Relaxed structures from a DFT study of the intrinsic stacking fault on (111) in a random zinc-blende Zn0.667Mg0.333Se alloy

They can include metastable forms and reference structures, such as a clean host or a free molecule. Learned potentials proposed many of the starting structures, and made any amorphous part.

The alloy (Mg24Se72Zn48), relaxed in r2SCAN:
144
Lattice="12.2214 -7.056 0 0 14.112 0 2.0369 1.176 19.9647" pbc="T T T"
Zn 4.132 -2.299 0.419
Mg 12.204 -2.349 0.401
Zn 2.07 1.215 0.386
Zn 4.058 4.648 0.414
Zn 8.136 4.661 0.449
Mg 12.233 4.736 0.438
Mg 2.042 8.219 0.424
Mg 6.113 8.227 0.366
Zn 10.203 8.251 0.384
Zn 8.141 -2.312 0.453
Zn 6.091 1.173 0.48
Zn 10.154 1.169 0.457
Se 8.171 -2.247 2.92
Se 2.045 1.244 2.858
Se 6.075 1.181 2.945
Se 10.201 1.166 2.926
Se 8.119 4.616 2.905
Se 3.957 4.661 2.876
Se 6.041 8.254 2.912
Se 10.268 8.279 2.855
Se 4.17 11.722 2.883
Se 12.214 -2.316 2.968
Se 12.274 4.605 2.975
Se 2.05 8.206 2.993
Zn 12.269 -4.655 3.727
Zn 6.115 -1.155 3.738
Zn 8.147 2.288 3.732
Zn 4.046 2.366 3.748
Mg 6.036 5.851 3.748
Mg 10.2 5.86 3.727
Mg 8.145 9.437 3.732
Zn 10.208 -1.142 3.771
Zn 12.233 2.281 3.778
Zn 2.017 5.872 3.789
Zn 4.06 9.415 3.781
Mg 2.106 12.952 3.753
Se 12.311 -4.661 6.201
Se 6.031 -1.156 6.209
Se 10.263 -1.184 6.24
Se 8.158 2.248 6.208
Se 12.242 2.266 6.237
Se 4.075 2.397 6.235
Se 2.063 5.883 6.252
Se 6.017 5.917 6.3
Se 10.189 5.862 6.266
Se 4.043 9.425 6.259
Se 8.059 9.351 6.278
Se 2.104 12.994 6.301
Zn 10.217 1.139 7.049
Zn 6.078 1.17 6.998
Mg 8.129 -2.347 7.076
Zn 12.29 -2.347 7.057
Zn 2.075 1.211 7.083
Zn 4.047 4.72 7.111
Mg 8.103 4.677 7.097
Mg 12.261 4.674 7.126
Zn 2.048 8.204 7.075
Zn 6.034 8.234 7.123
Mg 10.212 8.257 7.1
Zn 4.062 11.755 7.092
Se 12.326 -2.395 9.531
Se 1.97 1.106 9.549
Se 6.09 1.173 9.456
Se 10.259 1.224 9.512
Se 8.162 -2.432 9.629
Se 4.088 4.796 9.576
Se 2.033 8.211 9.55
Se 6.089 8.247 9.595
Se 3.984 11.685 9.556
Se 12.194 4.697 9.697
Se 8.134 4.818 9.654
Se 10.21 8.246 9.662
Zn 12.252 -4.7 10.397
Mg 6.068 -1.199 10.4
Mg 10.245 -1.173 10.409
Zn 12.269 2.339 10.403
Mg 4.034 2.368 10.385
Mg 8.14 2.372 10.383
Zn 2.055 5.895 10.403
Zn 4.037 9.364 10.391
Zn 8.144 9.351 10.41
Zn 2.02 12.899 10.42
Zn 6.095 5.937 10.453
Zn 10.181 5.92 10.46
Se 12.307 -4.626 12.851
Se 8.038 2.318 12.941
Se 12.281 2.298 12.864
Se 2.041 5.879 12.881
Se 6.083 5.87 12.93
Se 10.136 5.918 12.906
Se 4.026 9.334 12.853
Se 8.149 9.337 12.86
Se 2.127 12.888 12.89
Se 6.085 -1.115 12.961
Se 10.171 -1.067 12.974
Se 4.048 2.368 12.953
Zn 12.263 -0.007 13.738
Mg 10.168 3.494 13.7
Zn 2.06 3.573 13.746
Zn 4.051 7.03 13.725
Zn 8.113 7.045 13.729
Mg 12.265 7.087 13.719
Zn 2.057 10.54 13.674
Mg 6.095 10.557 13.737
Mg 10.192 -3.507 13.751
Zn 4.071 0.044 13.767
Zn 8.1 0.019 13.787
Zn 6.058 3.529 13.753
Se 2.062 10.51 16.142
Se 12.286 -0.053 16.202
Se 8.051 -0.035 16.244
Se 4.032 0.083 16.227
Se 6.034 3.502 16.212
Se 10.171 3.51 16.234
Se 2.017 3.576 16.219
Se 4.087 7.042 16.201
Se 8.18 7.121 16.2
Se 10.186 -3.518 16.318
Se 12.245 7.149 16.28
Se 6.196 10.521 16.287
Zn 4.054 4.707 17.02
Zn 2.056 8.205 17.008
Zn 6.123 8.181 17.031
Mg 4.11 11.765 17.043
Zn 12.217 -2.358 17.07
Zn 8.16 -2.346 17.09
Mg 10.18 1.121 17.091
Zn 6.064 1.187 17.069
Zn 2.04 1.269 17.064
Mg 8.108 4.719 17.085
Mg 12.242 4.705 17.067
Zn 10.2 8.255 17.097
Se 12.135 -2.364 19.535
Se 8.171 -2.265 19.545
Se 14.18 1.228 19.479
Se 2.065 1.277 19.528
Se 4.113 4.685 19.485
Se 6.106 8.117 19.488
Se 6.121 1.203 19.555
Se 8.14 4.681 19.648
Se 12.177 4.664 19.62
Se 10.262 8.163 19.564
Se 4.166 11.814 19.586
Se 10.161 1.193 19.655

The alloy (Mg24Se72Zn48), relaxed in r2SCAN:
144
Lattice="12.2214 -7.056 0 0 14.112 0 -2.0369 1.176 19.9647" pbc="T T T"
Zn 10.201 -5.866 0.374
Zn 4.131 -2.288 0.441
Zn 8.139 -2.313 0.429
Zn 2.059 1.215 0.396
Zn 4.054 4.649 0.43
Mg -0.024 4.699 0.403
Zn 8.145 4.659 0.439
Mg 2.032 8.221 0.414
Mg 6.118 8.232 0.387
Mg 0.005 11.79 0.431
Zn 6.094 1.171 0.471
Zn 10.156 1.166 0.453
Se 10.265 -5.845 2.843
Se 4.172 -2.37 2.913
Se 8.177 -2.253 2.888
Se 2.022 1.242 2.87
Se 6.087 1.174 2.934
Se 10.205 1.163 2.923
Se 8.145 4.614 2.892
Se 3.946 4.656 2.896
Se 6.06 8.265 2.94
Se -0.027 4.725 2.97
Se 2.02 8.209 2.98
Se 0.036 11.658 2.964
Mg 8.183 -4.656 3.745
Zn 6.158 -1.154 3.747
Zn 4.049 2.336 3.73
Zn 8.155 2.289 3.718
Mg 6.057 5.834 3.721
Zn 4.036 9.408 3.748
Mg 2.072 -1.166 3.763
Zn 10.19 -1.146 3.764
Zn 0.015 2.392 3.753
Zn 1.984 5.879 3.779
Mg 10.208 5.867 3.754
Zn -0.003 9.352 3.801
Se 6.202 -1.185 6.223
Se 10.202 -1.165 6.234
Se 4.08 2.249 6.204
Se 8.177 2.27 6.192
Se 0.006 2.39 6.242
Se 1.953 5.917 6.235
Se 3.98 9.364 6.208
Se 8.242 -4.656 6.301
Se 6.119 5.845 6.259
Se 10.237 5.935 6.307
Se -0.037 9.412 6.271
Se 1.96 12.962 6.315
Zn 6.154 1.144 7.022
Zn 2.009 1.19 7.04
Zn 10.234 -5.856 7.119
Mg 4.076 -2.354 7.083
Zn 8.22 -2.327 7.089
Zn 10.185 1.145 7.075
Zn -0.022 4.73 7.071
Mg 4.026 4.675 7.083
Mg 8.185 4.661 7.136
Zn 1.971 8.23 7.086
Mg 6.117 8.248 7.083
Zn -0.031 11.744 7.109
Se 2.022 1.189 9.49
Se 6.189 1.228 9.493
Se 10.178 1.158 9.548
Se 0.019 4.807 9.547
Se 8.256 -2.384 9.554
Se 4.058 4.822 9.641
Se 2.023 8.246 9.567
Se 6.131 8.245 9.649
Se 10.13 8.159 9.578
Se -0.095 11.68 9.571
Se 4.101 11.672 9.634
Se 8.119 4.697 9.703
Zn 8.174 -4.701 10.391
Mg 6.171 -1.162 10.414
Zn 10.214 -1.155 10.404
Zn 8.193 2.339 10.404
Mg -0.037 2.39 10.395
Mg 4.08 2.382 10.388
Zn 10.167 5.838 10.438
Zn 2.021 5.941 10.444
Zn 4.07 9.343 10.413
Zn -0.029 9.355 10.383
Mg 1.999 12.911 10.388
Zn 6.102 5.923 10.454
Se 8.228 -4.625 12.848
Se -0.043 9.328 12.847
Se 10.195 -1.176 12.881
Se 3.968 2.321 12.945
Se 8.208 2.298 12.864
Se 10.273 5.829 12.903
Se 2.01 5.869 12.923
Se 6.06 5.92 12.901
Se 4.071 9.335 12.86
Se 2.012 -1.116 12.955
Se 6.094 -1.062 12.977
Se -0.025 2.371 12.96
Mg 6.114 -3.505 13.747
Zn 10.204 -3.483 13.745
Zn 8.192 -0.008 13.734
Mg 6.097 3.498 13.7
Zn 10.21 3.478 13.673
Zn -0.018 7.029 13.73
Zn 4.036 7.043 13.729
Mg 8.188 7.09 13.718
Mg 2.019 10.558 13.737
Zn 0.001 0.043 13.765
Zn 4.022 0.021 13.789
Zn 1.986 3.531 13.756
Se 10.217 3.45 16.141
Se 10.167 -3.481 16.217
Se 8.215 -0.054 16.196
Se 3.975 -0.035 16.247
Se -0.039 0.082 16.225
Se 1.962 3.502 16.216
Se 6.097 3.513 16.233
Se 0.019 7.041 16.206
Se 4.105 7.121 16.201
Se 6.107 -3.516 16.315
Se 8.169 7.151 16.279
Se 2.122 10.519 16.289
Zn 10.205 1.144 17.005
Zn -0.019 4.706 17.025
Zn 2.052 8.181 17.043
Mg 0.039 11.767 17.048
Zn 10.188 -5.788 17.058
Zn 8.144 -2.36 17.062
Zn 4.081 -2.346 17.094
Mg 6.109 1.122 17.081
Zn 1.988 1.187 17.075
Mg 4.035 4.721 17.091
Mg 8.173 4.704 17.056
Zn 6.125 8.257 17.094
Se 10.211 -5.781 19.521
Se 8.059 -2.37 19.525
Se 10.103 1.219 19.475
Se 0.038 4.684 19.491
Se 2.036 8.12 19.504
Se 4.087 -2.264 19.55
Se 2.041 1.208 19.563
Se 6.089 1.195 19.642
Se 8.106 4.658 19.606
Se 6.183 8.164 19.561
Se 0.096 11.821 19.592
Se 4.064 4.685 19.655

The alloy (Mg24Se72Zn48), relaxed in r2SCAN:
144
Lattice="12.2214 -7.056 0 0 14.112 0 0 -2.352 19.966" pbc="T T T"
Zn 10.199 -5.862 0.372
Mg 12.203 -2.356 0.402
Zn 4.125 -2.293 0.427
Zn 8.137 -2.317 0.432
Zn 2.06 1.211 0.383
Zn 4.055 4.651 0.407
Zn 8.142 4.667 0.439
Mg 2.037 8.216 0.422
Mg 6.119 8.232 0.403
Mg 0.009 11.795 0.43
Zn 6.087 1.168 0.482
Zn 10.158 1.165 0.458
Se 10.261 -5.839 2.841
Se 4.158 -2.373 2.894
Se 8.17 -2.257 2.892
Se 2.024 1.235 2.855
Se 6.069 1.173 2.949
Se 10.21 1.162 2.929
Se 8.138 4.634 2.893
Se 3.945 4.667 2.867
Se 12.21 -2.329 2.97
Se 2.035 8.199 2.99
Se 6.057 8.265 2.96
Se 0.047 11.674 2.964
Zn 6.135 -1.173 3.743
Zn 8.149 2.303 3.693
Zn 0.024 2.386 3.733
Zn 4.023 2.368 3.719
Mg 6.036 5.83 3.738
Mg 8.182 -4.658 3.765
Mg 2.086 -1.159 3.786
Zn 10.194 -1.161 3.754
Zn 2.004 5.867 3.801
Mg 10.214 5.874 3.754
Zn 0.015 9.364 3.779
Zn 4.037 9.424 3.763
Se 6.125 -1.279 6.216
Se 10.206 -1.254 6.217
Se 8.16 2.326 6.153
Se 0.022 2.357 6.217
Se 3.978 2.395 6.193
Se 3.987 9.442 6.23
Se 0.051 9.455 6.239
Se 8.238 -4.713 6.326
Se 6.012 5.816 6.283
Se 2.007 5.884 6.268
Se 10.265 5.933 6.309
Se 2.046 -1.124 6.351
Mg 6.068 1.167 7.033
Zn 10.275 -5.859 7.123
Zn 4.059 -2.355 7.051
Zn 8.189 -2.371 7.066
Zn 2.02 1.231 7.102
Mg 10.211 1.15 7.099
Zn 0.004 4.671 7.063
Zn 3.995 4.684 7.11
Mg 8.159 4.699 7.092
Zn 2.006 8.226 7.069
Mg 6.083 8.231 7.09
Zn 0.032 11.768 7.107
Se 4.074 -2.361 9.498
Se 12.214 -2.372 9.54
Se 8.227 -2.293 9.526
Se 1.941 8.156 9.54
Se 10.306 -5.918 9.58
Se 2.062 1.288 9.568
Se 6.098 1.303 9.605
Se 12.161 4.615 9.569
Se 4.052 4.712 9.582
Se 6.123 8.144 9.642
Se 10.154 1.173 9.675
Se 8.171 4.708 9.655
Mg 8.204 -4.696 10.409
Mg 2.003 -1.15 10.37
Zn 10.237 -1.18 10.401
Mg 6.115 -1.131 10.387
Zn 12.202 2.3 10.43
Zn 0.036 2.38 10.422
Zn 2 5.835 10.375
Zn 6.106 5.812 10.407
Zn 10.216 5.87 10.397
Mg 4.026 9.371 10.409
Zn 4.07 2.411 10.454
Zn 8.139 2.386 10.453
Se 1.995 5.803 12.841
Se 2.012 -1.159 12.944
Se 6.005 -1.205 12.944
Se 10.25 -1.227 12.862
Se 4.053 2.338 12.928
Se 0.013 2.354 12.893
Se 8.098 2.382 12.898
Se 6.113 5.803 12.858
Se 10.268 5.952 12.853
Se 0.089 9.353 12.895
Se 8.133 -4.593 12.976
Se 4.047 9.464 12.969
Zn 10.228 -3.533 13.736
Zn 0.024 0.042 13.741
Mg 8.136 -0.037 13.704
Zn 2.025 3.505 13.728
Zn 6.079 3.513 13.731
Mg 10.225 3.553 13.717
Zn 0.028 7.005 13.677
Mg 4.06 7.023 13.738
Mg 8.154 7.077 13.748
Zn 6.063 -3.508 13.787
Zn 4.02 -0.002 13.754
Zn 2.033 10.629 13.762
Se 0.031 6.98 16.144
Se 12.203 -7.007 16.213
Se 6.014 -3.563 16.246
Se 10.25 -3.577 16.199
Se 3.998 -0.026 16.213
Se 8.135 -0.016 16.237
Se 2.058 3.517 16.205
Se 6.144 3.592 16.202
Se 1.994 10.668 16.223
Se 10.204 3.621 16.278
Se 4.159 6.993 16.288
Se 8.146 7.069 16.315
Zn 2.017 1.179 17.018
Zn 0.022 4.674 17.007
Zn 4.092 4.656 17.041
Mg 2.075 8.239 17.045
Zn 10.182 -5.885 17.062
Mg 8.144 -2.405 17.091
Zn 4.025 -2.341 17.069
Mg 6.072 1.19 17.091
Mg 10.209 1.177 17.065
Zn 8.161 4.731 17.094
Zn 6.12 8.238 17.094
Zn 0.001 11.854 17.055
Se 10.098 -5.894 19.526
Se 0.023 -2.251 19.517
Se 12.142 -2.308 19.478
Se 2.075 1.154 19.482
Se 4.078 4.596 19.5
Se 6.123 -5.797 19.551
Se 4.079 -2.324 19.556
Se 10.142 1.131 19.617
Se 8.217 4.64 19.56
Se 2.127 8.285 19.589
Se 8.123 -2.333 19.654
Se 6.104 1.152 19.656

The alloy (Mg24Se72Zn48), relaxed in r2SCAN:
144
Lattice="12.2214 -7.056 0 0 14.112 0 -2.0369 1.176 19.9649" pbc="T T T"
Zn 10.202 -5.866 0.359
Zn 4.133 -2.293 0.442
Zn 8.138 -2.304 0.434
Zn 2.055 1.204 0.393
Zn 4.058 4.648 0.419
Mg -0.024 4.697 0.42
Zn 8.138 4.665 0.438
Mg 2.041 8.213 0.411
Mg 6.117 8.23 0.373
Mg 0.01 11.786 0.435
Zn 6.089 1.176 0.463
Zn 10.156 1.168 0.453
Se 10.263 -5.843 2.826
Se 4.17 -2.375 2.913
Se 8.168 -2.234 2.897
Se 2.014 1.224 2.868
Se 6.07 1.189 2.924
Se 10.202 1.167 2.922
Se 8.122 4.628 2.894
Se 3.955 4.66 2.883
Se 6.055 8.268 2.924
Se -0.022 4.725 2.992
Se 2.043 8.194 2.976
Se 0.042 11.653 2.972
Mg 8.176 -4.652 3.71
Zn 6.136 -1.134 3.739
Zn 4.027 2.348 3.716
Zn 8.143 2.297 3.697
Zn 0.015 2.381 3.746
Mg 6.04 5.856 3.743
Mg 10.201 5.868 3.724
Mg 2.082 -1.179 3.782
Zn 10.191 -1.141 3.769
Zn 2.005 5.868 3.785
Zn 0.017 9.334 3.774
Zn 4.045 9.409 3.758
Se 10.202 -1.161 6.236
Se 6.116 -1.088 6.21
Se -0.01 2.347 6.23
Se 3.973 2.319 6.189
Se 8.151 2.3 6.163
Se 2.024 5.858 6.244
Se 0.067 9.326 6.232
Se 4.02 9.374 6.225
Se 8.218 -4.641 6.254
Se 6.044 5.921 6.292
Se 10.234 5.909 6.268
Se 2.032 12.901 6.344
Zn 4.059 0.007 7.033
Zn 8.179 0.008 7.041
Zn 1.998 3.53 7.034
Mg 6.098 -3.501 7.086
Zn 10.217 -3.485 7.059
Zn 0.009 0.016 7.085
Mg 6.077 3.494 7.087
Mg 10.22 3.494 7.086
Zn 0.016 7.018 7.08
Zn 4.01 7.054 7.082
Zn 2.032 10.528 7.09
Mg 8.157 7.09 7.157
Se 10.091 -3.447 9.524
Se 4.086 0.006 9.485
Se 8.234 0.061 9.519
Se 2.017 3.617 9.5
Se -0.085 14.101 9.541
Se 10.229 3.527 9.649
Se 0.008 7.035 9.56
Se 4.065 7.014 9.557
Se 2.035 10.457 9.56
Se 6.089 10.505 9.642
Se 6.222 3.566 9.65
Se 8.164 7.06 9.717
Zn 8.158 -4.686 10.421
Mg 6.155 -1.158 10.413
Zn 10.198 -1.144 10.394
Zn 8.229 2.348 10.433
Mg -0.052 2.401 10.39
Mg 4.069 2.387 10.392
Zn 2.03 5.903 10.413
Zn 6.101 5.909 10.424
Zn -0.001 9.345 10.41
Zn 4.062 9.32 10.393
Mg 2.017 12.902 10.361
Zn 10.193 5.853 10.463
Se 4.081 9.331 12.844
Se 8.239 -4.618 12.873
Se 10.194 -1.178 12.877
Se 2.024 -1.119 12.936
Se 3.951 2.325 12.948
Se 8.222 2.304 12.889
Se 10.285 5.816 12.924
Se 2.015 5.857 12.902
Se 6.045 5.924 12.876
Se -0.03 9.317 12.872
Se 6.093 -1.048 12.976
Se -0.029 2.369 12.96
Mg 6.115 -3.496 13.733
Zn 8.198 -0.007 13.741
Mg 6.091 3.502 13.674
Zn 10.226 3.469 13.702
Zn -0.011 7.014 13.729
Zn 4.028 7.042 13.723
Mg 8.184 7.082 13.694
Mg 2.034 10.558 13.727
Zn 10.213 -3.477 13.761
Zn 0.013 0.04 13.762
Zn 4.02 0.025 13.791
Zn 1.976 3.531 13.764
Se 10.168 -3.48 16.228
Se 8.215 -0.054 16.201
Se 3.975 -0.033 16.247
Se -0.034 0.08 16.222
Se 10.221 3.448 16.165
Se 1.958 3.503 16.221
Se 6.098 3.517 16.214
Se 0.02 7.033 16.205
Se 4.104 7.122 16.189
Se 6.108 -3.513 16.306
Se 8.167 7.147 16.262
Se 2.128 10.522 16.281
Zn 10.186 -5.796 17.048
Zn 10.209 1.137 17.014
Zn -0.02 4.704 17.038
Zn 2.053 8.182 17.03
Zn 8.141 -2.359 17.066
Zn 4.085 -2.344 17.093
Mg 6.108 1.131 17.075
Zn 1.989 1.187 17.076
Mg 4.038 4.721 17.078
Mg 8.168 4.706 17.058
Zn 6.127 8.259 17.079
Mg 0.047 11.767 17.05
Se 10.209 -5.789 19.513
Se 8.059 -2.365 19.529
Se 4.091 -2.262 19.549
Se 10.105 1.214 19.483
Se 0.036 4.68 19.502
Se 2.039 8.116 19.489
Se 6.183 8.164 19.547
Se 2.04 1.203 19.562
Se 6.087 1.201 19.638
Se 4.065 4.686 19.641
Se 8.103 4.662 19.611
Se 0.099 11.815 19.594

The alloy (Mg24Se72Zn48), relaxed in r2SCAN:
144
Lattice="12.2214 -7.056 0 0 14.112 0 0 -2.352 19.9629" pbc="T T T"
Zn 10.201 -5.863 0.361
Mg 12.197 -2.354 0.418
Zn 4.132 -2.293 0.447
Zn 8.137 -2.305 0.442
Zn 2.055 1.206 0.382
Zn 4.056 4.65 0.416
Zn 8.14 4.666 0.441
Mg 2.042 8.213 0.417
Mg 6.12 8.234 0.381
Mg 0.012 11.79 0.437
Zn 6.089 1.178 0.461
Zn 10.154 1.168 0.456
Se 10.266 -5.846 2.828
Se 4.172 -2.379 2.919
Se 8.165 -2.234 2.906
Se 2.016 1.222 2.853
Se 6.074 1.193 2.922
Se 10.2 1.164 2.925
Se 8.129 4.629 2.898
Se 3.953 4.661 2.879
Se 6.062 8.273 2.934
Se 12.197 -2.327 2.99
Se 2.043 8.185 2.983
Se 0.051 11.653 2.973
Mg 8.187 -4.651 3.726
Zn 6.133 -1.125 3.744
Zn 4.024 2.347 3.699
Zn 8.146 2.299 3.706
Zn 0.022 2.383 3.732
Mg 6.04 5.854 3.732
Mg 10.211 5.864 3.732
Mg 2.088 -1.172 3.784
Zn 10.189 -1.142 3.778
Zn 2.004 5.858 3.799
Zn 0.015 9.333 3.768
Zn 4.043 9.403 3.765
Se 10.202 -1.16 6.247
Se 6.109 -1.063 6.215
Se 3.966 2.32 6.166
Se 8.156 2.303 6.175
Se 0.01 2.35 6.21
Se 0.059 9.328 6.223
Se 4.01 9.365 6.233
Se 8.243 -4.635 6.275
Se 2.039 -1.188 6.347
Se 2.022 5.836 6.263
Se 6.043 5.913 6.279
Se 10.253 5.906 6.277
Mg 6.099 -3.487 7.039
Zn 10.266 -3.486 7.068
Zn 0.017 0.041 7.091
Zn 4.056 0.038 7.06
Zn 8.18 0.011 7.06
Zn 2.009 3.502 7.067
Mg 6.058 3.483 7.066
Mg 10.223 3.494 7.112
Zn 0.02 7.023 7.075
Zn 4.012 7.034 7.089
Mg 8.158 7.076 7.134
Zn 2.015 10.548 7.062
Se 12.119 -6.97 9.548
Se 10.278 -3.466 9.536
Se 8.258 0.05 9.542
Se 4.061 0.102 9.519
Se 0.042 7.055 9.55
Se 1.947 10.551 9.522
Se 6.098 -3.526 9.573
Se 2.044 3.503 9.551
Se 6.108 3.474 9.629
Se 4.063 6.939 9.56
Se 10.199 3.523 9.682
Se 8.125 6.973 9.681
Mg 8.194 -4.683 10.431
Zn 10.26 -1.156 10.372
Mg 1.986 -1.141 10.367
Mg 6.125 -1.12 10.387
Zn 0.018 2.392 10.411
Zn 4.058 2.379 10.447
Zn 8.156 2.361 10.426
Zn 2.018 5.82 10.375
Zn 6.088 5.794 10.409
Zn 10.195 5.881 10.428
Zn 0 9.363 10.427
Mg 4.028 9.365 10.407
Se 10.253 -1.214 12.842
Se 1.993 5.792 12.845
Se 2.008 -1.164 12.945
Se 5.997 -1.194 12.946
Se 4.044 2.33 12.925
Se 0.01 2.35 12.887
Se 8.09 2.381 12.876
Se 6.11 5.805 12.86
Se 10.276 5.953 12.88
Se 0.098 9.336 12.894
Se 8.135 -4.578 12.992
Se 4.054 9.461 12.969
Zn 10.236 -3.52 13.731
Mg 8.137 -0.033 13.689
Zn 2.019 3.497 13.733
Zn 6.071 3.51 13.72
Mg 10.226 3.54 13.695
Zn 0.031 6.996 13.685
Mg 4.054 7.021 13.735
Mg 8.153 7.084 13.738
Zn 6.06 -3.496 13.788
Zn 0.03 0.043 13.756
Zn 4.011 -0.004 13.762
Zn 2.036 10.622 13.759
Se 0.033 6.976 16.149
Se 12.204 -7.008 16.223
Se 6.011 -3.56 16.246
Se 10.254 -3.575 16.194
Se 3.993 -0.029 16.219
Se 8.138 -0.016 16.224
Se 2.057 3.511 16.207
Se 6.145 3.59 16.189
Se 1.995 10.663 16.22
Se 10.204 3.615 16.261
Se 4.161 6.991 16.287
Se 8.145 7.07 16.31
Zn 2.016 1.178 17.031
Zn 0.024 4.671 17.012
Zn 4.094 4.653 17.033
Zn 12.219 4.79 17.047
Mg 2.079 8.237 17.049
Zn 10.178 -5.882 17.061
Mg 8.145 -2.403 17.079
Zn 4.022 -2.345 17.073
Mg 6.073 1.19 17.077
Mg 10.208 1.176 17.061
Zn 8.165 4.729 17.081
Zn 6.121 8.24 17.092
Se 10.095 -5.889 19.527
Se 6.127 -5.788 19.55
Se 0.022 -2.259 19.51
Se 12.141 -2.308 19.482
Se 2.071 1.156 19.495
Se 4.079 4.592 19.492
Se 8.22 4.637 19.549
Se 4.077 -2.327 19.559
Se 8.124 -2.329 19.641
Se 10.142 1.135 19.614
Se 6.102 1.16 19.64
Se 2.135 8.287 19.595

The alloy (Mg24Se72Zn48), relaxed in r2SCAN:
144
Lattice="12.2214 -7.056 0 0 14.112 0 2.0369 1.176 19.9659" pbc="T T T"
Mg 12.197 -2.356 0.424
Zn 4.129 -2.296 0.436
Zn 8.137 -2.302 0.438
Zn 2.055 1.205 0.386
Zn 4.055 4.646 0.413
Zn 8.14 4.666 0.443
Mg 12.229 4.731 0.431
Mg 2.039 8.212 0.409
Mg 6.116 8.232 0.368
Zn 10.2 8.247 0.361
Zn 6.088 1.177 0.466
Zn 10.154 1.167 0.464
Se 10.261 8.269 2.827
Se 8.167 -2.227 2.902
Se 2.015 1.224 2.858
Se 6.074 1.192 2.928
Se 10.205 1.163 2.935
Se 8.131 4.633 2.9
Se 3.954 4.654 2.876
Se 6.056 8.277 2.918
Se 4.165 11.733 2.905
Se 12.202 -2.333 2.997
Se 12.261 4.599 2.966
Se 2.044 8.191 2.975
Zn 12.238 -4.681 3.742
Zn 6.124 -1.135 3.734
Zn 4.024 2.343 3.715
Zn 8.148 2.303 3.706
Mg 6.037 5.861 3.718
Mg 10.21 5.872 3.742
Mg 8.176 9.467 3.71
Zn 10.195 -1.148 3.786
Zn 12.243 2.282 3.773
Zn 2.011 5.865 3.787
Zn 4.043 9.408 3.76
Mg 2.08 12.936 3.77
Se 12.217 -4.724 6.224
Se 6.087 -1.094 6.203
Se 3.958 2.309 6.187
Se 8.155 2.306 6.175
Se 12.299 2.285 6.23
Se 2.035 5.852 6.246
Se 4.016 9.375 6.227
Se 10.21 -1.176 6.258
Se 6.036 5.932 6.262
Se 10.255 5.922 6.291
Se 8.217 9.481 6.254
Se 2.025 12.908 6.328
Zn 8.156 -0.008 7.003
Zn 1.986 3.523 7.037
Mg 6.054 3.509 7.049
Zn 10.236 -3.519 7.077
Zn 4.034 0.002 7.053
Zn 12.258 -0.024 7.063
Mg 10.235 3.504 7.101
Zn 4.017 7.058 7.093
Mg 8.148 7.089 7.124
Zn 12.258 7.078 7.13
Zn 2.04 10.554 7.09
Mg 6.093 10.607 7.091
Se 10.174 -3.614 9.548
Se 4 -0.017 9.513
Se 8.142 -0.002 9.463
Se 12.305 0.05 9.532
Se 1.939 3.598 9.504
Se 6.085 3.613 9.599
Se 4.072 7.04 9.574
Se 12.239 7.063 9.605
Se 6.107 10.469 9.648
Se 2.078 10.578 9.565
Se 10.293 3.566 9.663
Se 8.143 7.009 9.673
Zn 12.224 -4.696 10.374
Mg 6.085 -1.196 10.4
Mg 10.215 -1.176 10.38
Mg 4.001 2.383 10.405
Mg 8.151 2.369 10.414
Zn 12.311 2.352 10.407
Zn 2.045 5.899 10.393
Zn 10.211 5.912 10.434
Zn 8.164 9.34 10.412
Zn 4.047 9.35 10.418
Zn 2.036 12.906 10.394
Zn 6.086 5.91 10.472
Se 12.308 -4.627 12.834
Se 12.304 2.303 12.868
Se 2.046 5.87 12.876
Se 6.087 5.867 12.947
Se 10.146 5.925 12.885
Se 4.031 9.32 12.878
Se 8.18 9.347 12.862
Se 2.133 12.87 12.871
Se 6.097 -1.109 12.962
Se 10.166 -1.054 12.953
Se 8.034 2.323 12.968
Se 4.038 2.365 12.971
Mg 10.211 -3.489 13.745
Zn 12.269 -0.009 13.724
Mg 10.18 3.5 13.674
Zn 4.05 7.019 13.744
Zn 8.124 7.05 13.722
Mg 12.277 7.085 13.697
Zn 2.07 10.535 13.697
Mg 6.11 10.556 13.718
Zn 4.071 0.035 13.76
Zn 8.105 0.023 13.802
Zn 6.05 3.527 13.77
Zn 2.052 3.571 13.753
Se 12.287 -0.052 16.19
Se 4.034 0.076 16.221
Se 6.03 3.5 16.228
Se 10.175 3.517 16.215
Se 2.014 3.575 16.222
Se 4.087 7.037 16.215
Se 8.184 7.122 16.192
Se 2.068 10.511 16.16
Se 10.188 -3.511 16.313
Se 8.054 -0.034 16.254
Se 12.246 7.149 16.262
Se 6.202 10.52 16.276
Zn 4.049 4.703 17.035
Zn 2.053 8.199 17.013
Zn 6.129 8.182 17.028
Mg 4.121 11.763 17.047
Zn 12.218 -2.352 17.071
Zn 8.159 -2.348 17.092
Mg 10.185 1.132 17.081
Zn 6.061 1.182 17.074
Zn 2.039 1.263 17.052
Mg 8.113 4.72 17.079
Mg 12.24 4.709 17.062
Zn 10.204 8.258 17.082
Se 12.132 -2.361 19.533
Se 8.165 -2.261 19.548
Se 14.173 1.215 19.484
Se 2.059 1.269 19.514
Se 4.104 4.681 19.498
Se 6.112 8.115 19.488
Se 10.256 8.164 19.549
Se 6.113 1.201 19.561
Se 10.161 1.202 19.644
Se 8.141 4.687 19.643
Se 12.174 4.659 19.616
Se 4.169 11.813 19.591
